Relaxed structures from a DFT study of an interstitial O2 molecule in amorphous In-Zn oxide (In:Zn = 1:1)

They can include metastable forms and reference structures, such as a clean host or a free molecule. Learned potentials proposed many of the starting structures, and made any amorphous part.

A periodic cell (In36O92Zn36, charge -2), relaxed in HSE06:
164
Lattice="12.7562 0 0 0 12.7562 0 0 0 12.7562" pbc="T T T"
In 8.322 5.943 0.077
O 8.816 3.359 0.215
O 0.384 6.999 0.194
In 4.689 7.706 0.283
O 10.977 12.24 0.308
In 8.869 1.186 0.369
O 2.059 3.824 0.624
O 6.925 7.404 0.636
O 6.671 1.665 0.688
O 3.882 11.103 0.812
O 3.448 1.048 0.876
O 10.25 6.066 0.931
In 5.428 12.719 0.899
Zn 4.004 4.468 1.024
In 10.886 4.077 1.12
In 11.083 10.321 1.131
O 6.639 10.921 1.221
In 2.065 12.22 1.196
O 3.586 6.254 1.331
O 9.168 9.522 1.268
O 0.558 10.561 1.312
O 10.565 2.046 1.376
Zn 11.827 0.61 1.589
O 0.853 1.19 1.946
Zn 6.73 3.259 1.931
O 7.401 5.106 2.004
O 8.662 0.261 2.194
In 0.163 6.788 2.289
O 5.018 8.304 2.258
Zn 5.098 10.226 2.277
O 12.619 4.659 2.399
O 11.726 8.492 2.385
In 1.499 3.364 2.55
O 4.796 3.412 2.464
In 8.258 11.02 2.595
Zn 3.934 1.71 2.71
In 6.878 7.186 2.789
O 1.77 7.953 2.96
O 5.059 0.212 3.086
In 0.914 9.777 3.164
O 10.341 10.652 3.226
O 10.238 3.762 3.319
In 3.604 7.112 3.256
In 9.73 1.638 3.4
Zn 8.659 4.858 3.444
In 9.818 8.598 3.35
O 2.012 11.67 3.389
O 8.88 6.794 3.535
O 7.632 9.145 3.482
O 11.497 0.368 3.639
O 7.581 2.398 3.554
Zn 6.736 0.592 3.939
O 5.339 6.065 3.93
O 2.443 2.017 3.954
O 2.469 4.804 4.03
In 0.775 0.679 4.095
Zn 4.506 4.296 4.157
O 4.887 10.287 4.17
Zn 3.803 11.802 4.371
In 11.781 4.508 4.464
O 12.672 6.406 4.517
O 7.684 11.757 4.528
Zn 11.242 11.431 4.722
O 12.672 9.734 4.935
O 0.116 2.737 5.002
In 6.639 9.84 5.247
O 8.399 4.834 5.418
Zn 1.769 6.299 5.416
O 3.346 7.456 5.489
O 10.11 8.339 5.537
O 9.499 1.599 5.55
In 7.709 2.898 5.575
Zn 8.774 6.823 5.561
Zn 12.003 7.941 5.61
Zn 5.244 6.719 5.735
In 2.21 3.304 5.762
O 4.361 3.284 5.809
O 6.97 7.741 5.776
O 0.505 12.393 5.919
O 6.704 1.07 5.979
O 3.652 12.665 6.119
Zn 1.067 10.462 6.247
Zn 4.807 1.48 6.293
Zn 11.266 2.259 6.265
O 11.045 4.257 6.448
In 8.503 12.476 6.401
O 10.445 11.489 6.484
O 8.018 10.432 6.85
O 1.598 4.995 6.856
Zn 1.958 0.312 7.029
Zn 9.768 9.611 7.01
O 5.333 9.86 6.985
Zn 3.762 8.647 7.072
O 2.671 10.294 7.238
O 12.606 7.148 7.274
Zn 9.263 4.44 7.447
Zn 12.408 5.239 7.41
O 7.333 3.401 7.534
O 5.444 6.159 7.518
O 1.995 2.193 7.587
Zn 7.212 6.937 7.566
O 9.051 6.335 7.762
O 11.494 1.326 7.904
O 12.739 10.094 7.915
In 4.431 11.557 7.93
In 11.884 11.995 7.944
O 4.88 0.973 8.258
Zn 6.891 9.866 8.284
Zn 6.803 1.619 8.402
O 8.314 0.388 8.461
In 5.749 4.383 8.479
Zn 1.95 4.758 8.775
O 1.047 12.623 8.762
In 12.148 8.289 8.896
O 10.178 9.029 8.901
Zn 3.539 2.111 9.002
O 0.023 4.099 9.021
O 3.849 8.098 8.986
Zn 1.733 10.302 8.951
In 0.412 2.006 9.145
O 3.781 4.044 9.08
O 7.355 8.209 9.084
O 9.691 3.395 9.186
O 5.994 11.177 9.296
In 9.992 1.282 9.545
In 9.191 7.188 9.704
O 3.261 11.238 9.83
O 10.942 11.936 9.84
O 6.466 2.794 9.938
O 6.713 5.608 9.887
In 5.636 7.434 9.898
O 1.014 8.871 10.135
Zn 8.028 4.065 10.249
O 11.428 6.744 10.157
In 11.148 4.478 10.343
In 7.318 12.229 10.449
O 2.27 1.824 10.5
In 2.6 7.548 10.536
Zn 10.144 10.277 10.497
Zn 2.105 12.654 10.461
O 1.967 5.569 10.6
O 11.783 1.682 10.676
Zn 3.861 4.768 10.902
O 9.316 5.399 10.925
O 8.613 0.953 11.135
O 8.418 10.67 11.196
O 4.388 6.567 11.318
In 4.459 10.652 11.444
Zn 11.97 12.634 11.435
O 5.718 9.004 11.593
O 5.556 12.465 11.601
O 9.1 7.865 11.699
Zn 6.123 2.527 11.793
O 1.107 11.879 11.914
O 11.581 9.431 11.968
O 4.468 3.49 12.148
O 2.939 8.963 12.084
O 12.032 4.32 12.162
In 11.151 7.306 12.219
In 0.946 9.68 12.152
Zn 2.834 2.331 12.303
O 7.652 3.939 12.317
Zn 0.994 5.179 12.319
In 7.688 9.285 12.55
